Relaxed point defects in N19Hf13Mg6 (R-3)

Each is one defect in a periodic cell, named by the atoms that it adds and removes. Nearby atoms may have rearranged, and its site needn't be the most stable one. Unless it was free, the lattice is the bulk crystal's, which may come from another functional.

O in place of one N atom (Hf26Mg12N37O), relaxed in r2SCAN:
76
Lattice="-6.9148 -3.9923 5.1819 0 7.9846 5.1819 -6.9148 3.9923 -5.1819" pbc="T T T"
N -7.631 2.321 -2.592
N -5.102 4.207 -2.591
N -8.001 5.454 -2.592
Hf -9.462 2.082 -1.31
Hf -3.98 2.742 -1.309
Hf -6.911 3.994 -1.297
Hf -7.294 7.159 -1.31
O -13.826 0.002 0.001
N -8.377 0.634 -0.007
N -2.901 1.25 0.009
N -11.293 1.894 0.009
N -5.807 2.522 -0.023
N -8.738 3.774 -0.023
N -3.269 4.405 -0.007
N -6.189 5.686 -0.023
N -9.088 6.943 -0.006
N -6.54 8.839 0.009
Hf -7.291 -0.823 1.275
Mg -1.743 -0.195 1.259
Hf -10.212 0.421 1.254
Hf -4.738 1.078 1.341
Mg -13.124 1.613 1.259
Hf -2.167 2.922 1.254
Hf -10.523 3.57 1.34
Hf -2.55 6.074 1.276
Hf -10.893 6.732 1.275
Hf -5.473 7.334 1.342
Hf -8.355 8.639 1.254
Mg -5.868 10.565 1.26
Mg -7.591 2.431 1.37
Mg -5.218 4.187 1.37
Mg -7.925 5.365 1.37
N -9.084 -1.045 2.59
N -3.633 -0.407 2.595
N -6.533 0.822 2.601
N -9.469 2.08 2.584
N -3.976 2.737 2.583
N -12.362 3.356 2.595
N -6.912 3.994 2.592
N -1.46 4.633 2.59
N -9.849 5.252 2.601
N -4.355 5.909 2.601
N -7.291 7.166 2.584
N -10.189 8.395 2.59
N -4.739 9.034 2.595
Hf -8.35 0.655 3.844
Mg -5.898 2.624 3.814
Mg -8.606 3.802 3.814
Hf -3.3 4.417 3.842
Mg -6.231 5.557 3.814
Hf -9.084 6.91 3.843
Mg -7.956 -2.577 3.925
Hf -5.467 -0.65 3.93
Hf -2.93 1.257 3.909
Hf -11.273 1.915 3.909
Hf -11.656 5.066 3.931
Mg -0.699 6.375 3.924
Hf -3.611 7.567 3.931
Mg -12.08 8.184 3.924
Hf -6.531 8.811 3.909
N -7.283 -0.851 5.175
N -4.735 1.046 5.191
N -7.634 2.302 5.208
N -10.553 3.583 5.191
N -5.085 4.214 5.208
N -8.016 5.466 5.208
N -2.53 6.095 5.175
N -10.921 6.739 5.175
N -5.447 7.353 5.191
Hf -6.531 0.829 6.494
Hf -6.911 3.994 6.481
Hf -9.844 5.246 6.494
Hf -4.361 5.907 6.493
N -5.822 2.534 7.776
N -8.72 3.781 7.776
N -6.192 5.667 7.776
